Relaxed structures: amorphous Mg1O0.61N0.26 on 4H-SiC

The learned potential PET-MAD made the insulator by melting and quenching. DFT then relaxed each cell, the stacks only partly.

A periodic stack with two interfaces, and hydrogen caps where the channel is cut (C120H24Mg71N22O50Si120), relaxed in r2SCAN:
407
Lattice="9.2284 5.328 0 -9.2284 5.328 0 0 0 47.4547" pbc="T T T"
Si -3.088 5.356 -0.001
Si -0.022 5.354 0.026
Si 9.177 5.356 0.011
Si -6.188 5.335 0.069
Si 1.527 8.014 0.067
C -0.039 1.786 0.616
C 3.022 1.784 0.62
C -4.626 4.436 0.599
C 4.571 4.439 0.613
C 7.66 4.443 0.599
C -1.558 4.462 0.621
C 1.508 4.458 0.611
C -3.087 7.116 0.625
C -0.022 7.128 0.62
C 3.056 7.106 0.613
C 6.107 7.085 0.616
C 1.494 9.783 0.642
Si -0.004 1.777 2.497
Si 3.064 1.782 2.497
Si -7.702 4.446 2.529
Si -4.61 4.437 2.506
Si -1.541 4.443 2.508
Si 1.536 4.437 2.502
Si 4.607 4.441 2.492
Si 7.682 4.442 2.499
Si -3.077 7.107 2.506
Si -0.007 7.107 2.519
Si 3.079 7.099 2.512
Si 6.143 7.096 2.493
C -1.538 0.888 3.142
C 1.538 0.888 3.142
C -6.152 3.552 3.142
C -3.076 3.552 3.142
C 0 3.552 3.142
C 3.076 3.552 3.142
C 6.152 3.552 3.142
C -4.614 6.216 3.142
C -1.538 6.216 3.142
C 1.538 6.216 3.142
C 4.614 6.216 3.142
C 0 8.88 3.142
Si -1.538 0.888 5.036
Si 1.538 0.888 5.036
Si -6.152 3.552 5.036
Si -3.076 3.552 5.036
Si 0 3.552 5.036
Si 3.076 3.552 5.036
Si 6.152 3.552 5.036
Si -4.614 6.216 5.036
Si -1.538 6.216 5.036
Si 1.538 6.216 5.036
Si 4.614 6.216 5.036
Si 0 8.88 5.036
C -3.076 1.776 5.666
C 0 1.776 5.666
C 3.076 1.776 5.666
C -7.69 4.44 5.666
C -4.614 4.44 5.666
C -1.538 4.44 5.666
C 1.538 4.44 5.666
C 4.614 4.44 5.666
C 7.69 4.44 5.666
C -3.076 7.104 5.666
C 0 7.104 5.666
C 3.076 7.104 5.666
Si -3.076 1.776 7.554
Si 0 1.776 7.554
Si 3.076 1.776 7.554
Si -7.69 4.44 7.554
Si -4.614 4.44 7.554
Si -1.538 4.44 7.554
Si 1.538 4.44 7.554
Si 4.614 4.44 7.554
Si 7.69 4.44 7.554
Si -3.076 7.104 7.554
Si 0 7.104 7.554
Si 3.076 7.104 7.554
C 0 0 8.178
C -4.614 2.664 8.178
C -1.538 2.664 8.178
C 1.538 2.664 8.178
C 4.614 2.664 8.178
C -6.152 5.328 8.178
C -3.076 5.328 8.178
C 0 5.328 8.178
C 3.076 5.328 8.178
C 6.152 5.328 8.178
C -1.538 7.992 8.178
C 1.538 7.992 8.178
Si 0 0 10.071
Si -4.614 2.664 10.071
Si -1.538 2.664 10.071
Si 1.538 2.664 10.071
Si 4.614 2.664 10.071
Si -6.152 5.328 10.071
Si -3.076 5.328 10.071
Si 0 5.328 10.071
Si 3.076 5.328 10.071
Si 6.152 5.328 10.071
Si -1.538 7.992 10.071
Si 1.538 7.992 10.071
C -3.076 1.776 10.702
C 0 1.776 10.702
C 3.076 1.776 10.702
C -7.69 4.44 10.702
C -4.614 4.44 10.702
C -1.538 4.44 10.702
C 1.538 4.44 10.702
C 4.614 4.44 10.702
C 7.69 4.44 10.702
C -3.076 7.104 10.702
C 0 7.104 10.702
C 3.076 7.104 10.702
H -3.076 1.776 11.772
H 0 1.776 11.772
H 3.076 1.776 11.772
H -7.69 4.44 11.772
H -4.614 4.44 11.772
H -1.538 4.44 11.772
H 1.538 4.44 11.772
H 4.614 4.44 11.772
H 7.69 4.44 11.772
H -3.076 7.104 11.772
H 0 7.104 11.772
H 3.076 7.104 11.772
H -3.076 1.776 15.632
H 0 1.776 15.632
H 3.076 1.776 15.632
H -7.69 4.44 15.632
H -4.614 4.44 15.632
H -1.538 4.44 15.632
H 1.538 4.44 15.632
H 4.614 4.44 15.632
H 7.69 4.44 15.632
H -3.076 7.104 15.632
H 0 7.104 15.632
H 3.076 7.104 15.632
C -3.076 1.776 16.702
C 0 1.776 16.702
C 3.076 1.776 16.702
C -7.69 4.44 16.702
C -4.614 4.44 16.702
C -1.538 4.44 16.702
C 1.538 4.44 16.702
C 4.614 4.44 16.702
C 7.69 4.44 16.702
C -3.076 7.104 16.702
C 0 7.104 16.702
C 3.076 7.104 16.702
Si 0 0 17.333
Si -4.614 2.664 17.333
Si -1.538 2.664 17.333
Si 1.538 2.664 17.333
Si 4.614 2.664 17.333
Si -6.152 5.328 17.333
Si -3.076 5.328 17.333
Si 0 5.328 17.333
Si 3.076 5.328 17.333
Si 6.152 5.328 17.333
Si -1.538 7.992 17.333
Si 1.538 7.992 17.333
C 0 0 19.227
C -4.614 2.664 19.227
C -1.538 2.664 19.227
C 1.538 2.664 19.227
C 4.614 2.664 19.227
C -6.152 5.328 19.227
C -3.076 5.328 19.227
C 0 5.328 19.227
C 3.076 5.328 19.227
C 6.152 5.328 19.227
C -1.538 7.992 19.227
C 1.538 7.992 19.227
Si -3.076 1.776 19.85
Si 0 1.776 19.85
Si 3.076 1.776 19.85
Si -7.69 4.44 19.85
Si -4.614 4.44 19.85
Si -1.538 4.44 19.85
Si 1.538 4.44 19.85
Si 4.614 4.44 19.85
Si 7.69 4.44 19.85
Si -3.076 7.104 19.85
Si 0 7.104 19.85
Si 3.076 7.104 19.85
C -3.076 1.776 21.738
C 0 1.776 21.738
C 3.076 1.776 21.738
C -7.69 4.44 21.738
C -4.614 4.44 21.738
C -1.538 4.44 21.738
C 1.538 4.44 21.738
C 4.614 4.44 21.738
C 7.69 4.44 21.738
C -3.076 7.104 21.738
C 0 7.104 21.738
C 3.076 7.104 21.738
Si -1.538 0.888 22.369
Si 1.538 0.888 22.369
Si -6.152 3.552 22.369
Si -3.076 3.552 22.369
Si 0 3.552 22.369
Si 3.076 3.552 22.369
Si 6.152 3.552 22.369
Si -4.614 6.216 22.369
Si -1.538 6.216 22.369
Si 1.538 6.216 22.369
Si 4.614 6.216 22.369
Si 0 8.88 22.369
C -1.538 0.888 24.262
C 1.538 0.888 24.262
C -6.152 3.552 24.262
C -3.076 3.552 24.262
C 0 3.552 24.262
C 3.076 3.552 24.262
C 6.152 3.552 24.262
C -4.614 6.216 24.262
C -1.538 6.216 24.262
C 1.538 6.216 24.262
C 4.614 6.216 24.262
C 0 8.88 24.262
Si -6.153 7.101 24.847
Si 0 1.769 24.904
Si -7.692 4.441 24.882
Si -4.601 4.427 24.896
Si -1.537 4.439 24.897
Si 1.541 4.442 24.891
Si 4.621 4.45 24.892
Si -3.065 7.099 24.874
Si -0.002 7.099 24.875
Si 3.084 7.099 24.894
Si 6.159 7.096 24.923
Si -1.525 9.772 24.938
C 0.008 7.077 26.748
C 0.024 1.758 26.795
C -7.663 4.441 26.752
C -4.564 4.417 26.787
C -1.516 4.446 26.776
C 1.572 4.432 26.771
C 4.644 4.464 26.842
C -6.134 7.087 26.769
C -3.035 7.089 26.813
C 3.108 7.091 26.78
C 6.183 7.082 26.84
C -1.486 9.757 26.851
Si -4.582 7.996 27.1
Si -6.106 5.283 27.33
Si 1.546 7.979 27.287
Si -1.496 2.68 27.387
Si 1.542 2.667 27.367
Si 0.037 5.301 27.379
Si -1.484 7.982 27.435
Si 4.641 7.97 27.423
Si -3.039 5.306 27.522
Si 3.074 5.334 27.521
Si -9.155 5.317 27.559
Si 6.227 5.3 27.588
O 1.486 7.97 28.911
O 1.621 2.638 29.015
O -1.446 2.749 29.04
O -6.066 5.281 28.973
O 0.092 5.286 29.038
O -1.44 7.877 29.099
O 4.615 7.979 29.131
N -3.006 5.321 29.215
N 3.052 5.349 29.218
N -9.029 5.336 29.279
N 6.27 5.271 29.297
Mg 2.956 8.813 29.917
Mg -1.374 1.006 29.981
Mg 3.08 3.56 30.016
Mg -3.014 3.507 30.064
Mg -1.374 6.093 30.093
Mg 4.658 6.11 30.102
Mg -7.442 6.279 30.077
Mg 1.51 6.321 30.081
Mg 0.11 8.835 30.149
Mg -4.585 5.97 30.189
Mg 0.13 3.572 30.341
Mg -2.769 8.837 30.354
O -4.526 7.919 30.615
O 1.901 3.042 31.532
O -6.072 5.673 31.457
N 1.793 7.965 31.466
O -1.181 2.327 31.556
O -1.203 8.606 31.674
N -0.28 5.328 31.805
O -3.579 3.745 31.941
O 4.74 6.029 32.083
Mg 3.602 2.106 32.262
Mg -6.82 4.288 32.56
Mg 0.114 7.225 32.62
Mg -2.981 1.844 32.689
Mg -1.767 4.178 32.691
Mg 3.14 7.047 32.739
Mg 1.31 4.315 32.957
Mg -0.132 1.606 33.066
Mg -0.814 9.655 33.282
O -8.17 5.403 33.449
O 7.487 5.916 33.624
Mg 4.347 4.644 33.706
O 2.525 5.537 33.81
N 4.007 2.575 34.176
O 0.747 2.915 34.235
Mg -4.278 4.085 34.2
N 3.197 8.448 34.262
N -2.42 3.325 34.548
O -0.069 8.304 34.474
Mg 2.188 1.612 34.639
Mg 1.578 9.392 34.959
O 5.09 5.738 35.203
Mg 6.808 6.635 35.295
Mg 3.27 6.505 35.411
Mg -0.618 3.356 35.464
Mg -3.935 7.2 35.595
O -4.207 5.297 35.898
O -7.333 5.636 36.143
Mg -0.756 8.236 36.264
O -1.041 1.798 36.626
Mg -2.894 4.053 36.552
Mg 5.084 4.557 36.728
N -2.682 8.224 36.942
O -0.9 4.61 37.098
N 2.922 5.028 37.157
Mg -5.69 5.277 37.187
Mg 0.973 5.552 37.207
Mg 0.454 0.787 37.329
Mg 2.684 3.098 37.62
N 0.273 7.294 37.817
Mg -1.681 6.578 37.907
Mg -0.752 2.895 38.224
O -5.365 6.999 38.177
O 5.639 5.462 38.341
O -3.463 3.5 38.355
O 1.148 2.343 38.483
O -0.344 10.263 38.602
Mg 7.066 4.194 38.696
O -6.488 4.453 38.866
Mg 3.732 5.729 38.919
Mg 0.97 8.869 38.966
Mg 6.099 7.029 39.401
Mg -6.691 6.329 39.609
Mg -3.998 6.914 39.566
Mg -5.032 3.453 39.689
Mg -2.365 4.386 39.844
N -2.05 6.429 39.922
Mg 0.169 6.479 39.858
N -1.326 2.503 40.164
Mg -0.561 0.443 40.431
N 4.239 6.827 40.543
Mg 0.716 3.01 40.55
O 7.061 4.547 40.815
O 0.344 8.215 40.778
N 1.145 4.999 40.903
O 1.187 1.089 41.027
O -5.207 6.571 41.022
O -3.72 3.949 41.128
Mg -1.68 8.02 41.456
Mg 5.631 5.427 41.912
Mg 2.91 5.639 41.854
Mg -2.031 2.931 42.096
Mg -6.728 5.759 42.332
Mg -3.395 5.443 42.379
Mg -0.145 5.428 42.393
Mg 4.498 8.048 42.37
Mg 4.321 2.606 42.483
Mg 1.279 8.17 42.465
N 4.193 4.522 43.037
O -2.971 7.369 43.006
O 6.114 6.985 43.121
N -1.593 4.488 43.313
O 2.867 7.25 43.306
O 0.032 7.091 43.521
O 1.433 9.817 43.517
O -4.713 4.451 43.573
O -6.2 7.009 43.632
Mg 4.535 6.065 44.635
Mg -6.182 3.592 44.735
Mg -1.566 6.268 44.67
Mg 3.07 3.465 44.786
Mg -3.157 3.644 44.782
Mg -3.208 8.759 44.795
Mg 1.579 0.911 44.897
Mg -4.803 6.132 44.894
Mg 1.523 6.386 44.869
Mg 0.069 8.892 44.88
Mg -0.255 3.693 44.952
Mg 7.481 6.31 44.963
N 1.374 2.76 45.647
N 6.061 5.223 45.656
N -4.656 7.9 45.747
O -1.517 8.002 45.741
O 4.519 7.955 45.74
N -1.706 2.72 45.758
O 9.162 5.341 45.753
O -3.095 5.4 45.776
O 2.973 5.375 45.751
O -0.021 5.47 45.798
O 1.547 8.06 45.847
O -6.249 5.232 45.872
Si 1.472 2.693 47.348
Si -1.598 2.668 47.424
Si 4.574 2.656 47.403
Si 3.045 5.322 47.44
Si 6.097 5.302 47.354
Si -1.571 8.006 47.445
Si 4.597 7.972 47.419

A periodic stack with two interfaces, and hydrogen caps where the channel is cut (C120H24Mg71N22O50Si120), relaxed in r2SCAN:
407
Lattice="9.2284 5.328 0 -9.2284 5.328 0 0 0 47.6071" pbc="T T T"
Si -1.513 2.615 0
Si 6.172 5.248 0.002
Si -6.159 5.301 0.045
Si -3.11 5.266 0.029
Si 3.105 5.319 0.045
Si 4.634 7.917 0.039
Si -0.022 5.318 0.078
C 0.003 1.751 0.631
C -4.624 4.382 0.633
C -1.555 4.403 0.628
C 1.543 4.438 0.618
C 4.621 4.391 0.617
C 6.172 7.044 0.615
C -6.152 7.078 0.623
C -3.088 7.057 0.605
C -0.004 7.097 0.614
C 3.067 7.092 0.613
C -1.517 9.722 0.589
C 1.535 9.74 0.593
Si 0.002 1.768 2.502
Si 3.073 1.773 2.51
Si -4.618 4.429 2.527
Si -1.541 4.431 2.524
Si 1.54 4.438 2.514
Si 4.616 4.428 2.517
Si -3.079 7.097 2.512
Si 0.004 7.111 2.51
Si 3.068 7.107 2.51
Si 6.159 7.09 2.516
Si -1.529 9.761 2.494
Si 1.533 9.762 2.491
C -1.538 0.888 3.142
C 1.538 0.888 3.142
C -6.152 3.552 3.142
C -3.076 3.552 3.142
C 0 3.552 3.142
C 3.076 3.552 3.142
C 6.152 3.552 3.142
C -4.614 6.216 3.142
C -1.538 6.216 3.142
C 1.538 6.216 3.142
C 4.614 6.216 3.142
C 0 8.88 3.142
Si -1.538 0.888 5.036
Si 1.538 0.888 5.036
Si -6.152 3.552 5.036
Si -3.076 3.552 5.036
Si 0 3.552 5.036
Si 3.076 3.552 5.036
Si 6.152 3.552 5.036
Si -4.614 6.216 5.036
Si -1.538 6.216 5.036
Si 1.538 6.216 5.036
Si 4.614 6.216 5.036
Si 0 8.88 5.036
C -3.076 1.776 5.666
C 0 1.776 5.666
C 3.076 1.776 5.666
C -7.69 4.44 5.666
C -4.614 4.44 5.666
C -1.538 4.44 5.666
C 1.538 4.44 5.666
C 4.614 4.44 5.666
C 7.69 4.44 5.666
C -3.076 7.104 5.666
C 0 7.104 5.666
C 3.076 7.104 5.666
Si -3.076 1.776 7.554
Si 0 1.776 7.554
Si 3.076 1.776 7.554
Si -7.69 4.44 7.554
Si -4.614 4.44 7.554
Si -1.538 4.44 7.554
Si 1.538 4.44 7.554
Si 4.614 4.44 7.554
Si 7.69 4.44 7.554
Si -3.076 7.104 7.554
Si 0 7.104 7.554
Si 3.076 7.104 7.554
C 0 0 8.178
C -4.614 2.664 8.178
C -1.538 2.664 8.178
C 1.538 2.664 8.178
C 4.614 2.664 8.178
C -6.152 5.328 8.178
C -3.076 5.328 8.178
C 0 5.328 8.178
C 3.076 5.328 8.178
C 6.152 5.328 8.178
C -1.538 7.992 8.178
C 1.538 7.992 8.178
Si 0 0 10.071
Si -4.614 2.664 10.071
Si -1.538 2.664 10.071
Si 1.538 2.664 10.071
Si 4.614 2.664 10.071
Si -6.152 5.328 10.071
Si -3.076 5.328 10.071
Si 0 5.328 10.071
Si 3.076 5.328 10.071
Si 6.152 5.328 10.071
Si -1.538 7.992 10.071
Si 1.538 7.992 10.071
C -3.076 1.776 10.702
C 0 1.776 10.702
C 3.076 1.776 10.702
C -7.69 4.44 10.702
C -4.614 4.44 10.702
C -1.538 4.44 10.702
C 1.538 4.44 10.702
C 4.614 4.44 10.702
C 7.69 4.44 10.702
C -3.076 7.104 10.702
C 0 7.104 10.702
C 3.076 7.104 10.702
H -3.076 1.776 11.772
H 0 1.776 11.772
H 3.076 1.776 11.772
H -7.69 4.44 11.772
H -4.614 4.44 11.772
H -1.538 4.44 11.772
H 1.538 4.44 11.772
H 4.614 4.44 11.772
H 7.69 4.44 11.772
H -3.076 7.104 11.772
H 0 7.104 11.772
H 3.076 7.104 11.772
H -3.076 1.776 15.632
H 0 1.776 15.632
H 3.076 1.776 15.632
H -7.69 4.44 15.632
H -4.614 4.44 15.632
H -1.538 4.44 15.632
H 1.538 4.44 15.632
H 4.614 4.44 15.632
H 7.69 4.44 15.632
H -3.076 7.104 15.632
H 0 7.104 15.632
H 3.076 7.104 15.632
C -3.076 1.776 16.702
C 0 1.776 16.702
C 3.076 1.776 16.702
C -7.69 4.44 16.702
C -4.614 4.44 16.702
C -1.538 4.44 16.702
C 1.538 4.44 16.702
C 4.614 4.44 16.702
C 7.69 4.44 16.702
C -3.076 7.104 16.702
C 0 7.104 16.702
C 3.076 7.104 16.702
Si 0 0 17.333
Si -4.614 2.664 17.333
Si -1.538 2.664 17.333
Si 1.538 2.664 17.333
Si 4.614 2.664 17.333
Si -6.152 5.328 17.333
Si -3.076 5.328 17.333
Si 0 5.328 17.333
Si 3.076 5.328 17.333
Si 6.152 5.328 17.333
Si -1.538 7.992 17.333
Si 1.538 7.992 17.333
C 0 0 19.227
C -4.614 2.664 19.227
C -1.538 2.664 19.227
C 1.538 2.664 19.227
C 4.614 2.664 19.227
C -6.152 5.328 19.227
C -3.076 5.328 19.227
C 0 5.328 19.227
C 3.076 5.328 19.227
C 6.152 5.328 19.227
C -1.538 7.992 19.227
C 1.538 7.992 19.227
Si -3.076 1.776 19.85
Si 0 1.776 19.85
Si 3.076 1.776 19.85
Si -7.69 4.44 19.85
Si -4.614 4.44 19.85
Si -1.538 4.44 19.85
Si 1.538 4.44 19.85
Si 4.614 4.44 19.85
Si 7.69 4.44 19.85
Si -3.076 7.104 19.85
Si 0 7.104 19.85
Si 3.076 7.104 19.85
C -3.076 1.776 21.738
C 0 1.776 21.738
C 3.076 1.776 21.738
C -7.69 4.44 21.738
C -4.614 4.44 21.738
C -1.538 4.44 21.738
C 1.538 4.44 21.738
C 4.614 4.44 21.738
C 7.69 4.44 21.738
C -3.076 7.104 21.738
C 0 7.104 21.738
C 3.076 7.104 21.738
Si -1.538 0.888 22.369
Si 1.538 0.888 22.369
Si -6.152 3.552 22.369
Si -3.076 3.552 22.369
Si 0 3.552 22.369
Si 3.076 3.552 22.369
Si 6.152 3.552 22.369
Si -4.614 6.216 22.369
Si -1.538 6.216 22.369
Si 1.538 6.216 22.369
Si 4.614 6.216 22.369
Si 0 8.88 22.369
C -1.538 0.888 24.262
C 1.538 0.888 24.262
C -6.152 3.552 24.262
C -3.076 3.552 24.262
C 0 3.552 24.262
C 3.076 3.552 24.262
C 6.152 3.552 24.262
C -4.614 6.216 24.262
C -1.538 6.216 24.262
C 1.538 6.216 24.262
C 4.614 6.216 24.262
C 0 8.88 24.262
Si -3.078 1.787 24.914
Si 0.002 1.783 24.896
Si 3.074 1.779 24.903
Si -4.617 4.441 24.908
Si -1.532 4.444 24.888
Si 1.542 4.442 24.899
Si 4.615 4.439 24.879
Si 7.685 4.439 24.88
Si -3.076 7.107 24.884
Si 0 7.11 24.896
Si 3.078 7.114 24.91
Si 1.538 9.767 24.889
C -3.073 1.814 26.836
C 0.001 1.802 26.786
C 3.068 1.8 26.798
C 7.677 4.45 26.768
C -7.704 4.454 26.787
C -4.624 4.464 26.788
C -1.508 4.471 26.766
C 1.561 4.47 26.792
C 4.622 4.452 26.768
C -3.071 7.13 26.75
C 0.003 7.141 26.8
C 3.083 7.139 26.819
Si -0.026 0.023 27.347
Si -1.513 2.721 27.402
Si 6.148 5.348 27.368
Si -6.168 5.352 27.387
Si -3.065 5.357 27.417
Si 0.029 5.367 27.382
Si 3.109 5.36 27.375
Si -4.605 7.991 27.378
Si -1.556 8.003 27.409
Si 1.542 8.016 27.438
Si -4.621 2.724 27.546
Si 1.532 2.699 27.507
O 6.125 5.317 29.041
O 9.119 5.325 29.001
O 0.112 5.444 29.049
O -4.576 8.007 29.038
O -1.465 2.787 29.09
O -6.27 5.34 29.053
N -3.015 5.399 29.067
O 3.217 5.372 29.052
O -1.567 8.034 29.074
O 1.535 8.043 29.126
N 1.512 2.734 29.196
N -4.625 2.749 29.264
Mg -2.981 1.798 29.891
Mg 1.69 4.563 29.946
Mg -4.608 4.688 29.903
Mg 0 1.7 30.01
Mg 4.66 4.343 30.033
Mg -1.459 4.704 29.961
Mg 3.074 1.783 30.132
Mg 7.61 4.454 30.094
Mg -3.076 7.058 30.118
Mg 3.105 7.083 30.126
Mg 1.352 9.863 30.054
Mg -0.002 7.19 30.246
O -1.603 1.035 31.238
O 1.673 6.137 31.348
O -0.175 8.964 31.294
O 3.179 3.645 31.419
O 6.127 3.963 31.535
N -7.722 6.165 31.535
N -4.625 6.343 31.464
N -1.382 6.09 31.623
O 4.436 6.674 31.924
Mg 9.09 5.349 32.293
Mg 3.106 5.309 32.421
Mg 1.756 2.618 32.455
Mg 6.232 5.842 32.522
Mg 4.81 2.974 32.62
Mg -6.059 5.587 32.639
Mg -3.106 5.831 32.652
Mg 0.278 5.796 32.714
Mg -1.486 8.334 32.775
Mg 4.284 7.847 33.54
O 1.023 4.1 33.588
O 4.061 4.509 33.986
N -4.716 4.529 34.121
N -3.019 7.457 34.123
N -0.739 10.169 34.117
O 2.653 1.761 34.176
O 6.067 7.018 34.241
O 0.293 7.01 34.365
Mg 2.595 3.617 34.848
Mg -4.712 6.513 34.788
Mg -3 3.591 34.861
Mg 0.902 0.812 34.956
Mg -1.474 6.555 35.117
Mg -0.014 3.861 35.348
Mg 4.754 5.785 35.263
Mg 7.461 6.061 35.335
Mg 1.772 6.431 35.462
Mg 0.071 8.871 35.465
N 3.522 7.321 35.603
Mg -6.044 3.961 35.753
N -1.841 4.744 36.065
Mg -3.042 8.415 36.116
N -0.392 2.034 36.164
O 1.659 4.643 36.223
N -7.692 4.883 36.468
O 6.027 5.032 36.522
O -4.591 6.988 36.686
N -1.1 7.784 36.905
Mg -3.575 5.384 37.2
Mg -1.435 3.216 37.509
Mg -6.191 6.222 37.517
Mg 0.401 0.877 37.641
Mg 4.054 7.463 37.639
Mg -1.065 5.935 37.724
O -5.154 4.264 37.868
Mg 1.8 4.957 38.121
Mg 6.348 5.563 38.359
O -3.014 2.303 38.474
Mg -0.34 8.857 38.478
O 0.009 4.418 38.721
O -2.586 5.294 38.836
O 8.236 5.456 38.832
N 3.039 6.285 38.917
N -7.35 6.392 39.198
Mg -6.721 4.445 39.301
Mg -3.842 3.942 39.533
Mg -2.028 1.764 40.169
Mg -1.211 4.887 40.173
Mg 4.054 5.31 40.345
N 0.805 8.838 40.26
Mg 0.28 0.196 40.382
Mg 1.596 2.604 40.454
O 5.988 5.515 40.475
Mg 2.324 7.438 40.499
O -5.445 3.857 40.753
O -2.593 3.629 41.136
O -0.276 1.987 41.17
O 3.164 3.616 41.159
O -1.089 6.321 41.393
Mg -0.623 8.158 41.724
O 3.41 6.572 41.889
Mg -4.389 2.594 42.261
Mg -5.968 4.929 42.313
Mg 6.386 5.151 42.437
Mg -2.448 5.501 42.446
Mg 4.239 2.536 42.562
Mg -1.484 2.785 42.573
Mg 2.823 4.918 42.607
N -1.422 9.273 43.273
O -6.272 6.539 43.37
O -3.421 6.828 43.498
N 6.291 6.948 43.492
O -4.881 4.017 43.639
O 4.532 4.252 43.605
O -1.567 4.366 43.797
O 1.529 4.624 43.89
Mg -3.048 8.63 44.659
Mg -4.685 6.063 44.831
Mg -3.073 3.37 44.859
Mg 4.827 6.045 44.878
Mg 7.628 6.094 44.939
Mg -0.171 8.902 44.936
Mg 0.054 3.709 44.987
Mg -1.706 6.021 45.045
Mg -7.569 6.266 45.038
Mg 3.057 3.624 45.052
Mg -6.028 3.49 45.174
Mg 1.526 6.055 45.186
N 1.508 7.947 45.733
N 0.034 0.024 45.787
O -1.535 2.627 45.946
N 1.537 2.695 45.878
O 6.176 5.145 45.946
O -1.619 7.829 45.914
O -4.611 7.895 45.904
O -3.198 5.189 45.965
O -6.092 5.277 45.98
O -0.112 5.368 46.023
O 3.216 5.375 45.978
O 4.686 7.836 45.971
Si 1.524 2.642 47.55
Si -9.207 5.326 47.486
Si 1.52 7.982 47.481
Si -4.625 7.937 47.58
Si -1.553 7.94 47.598
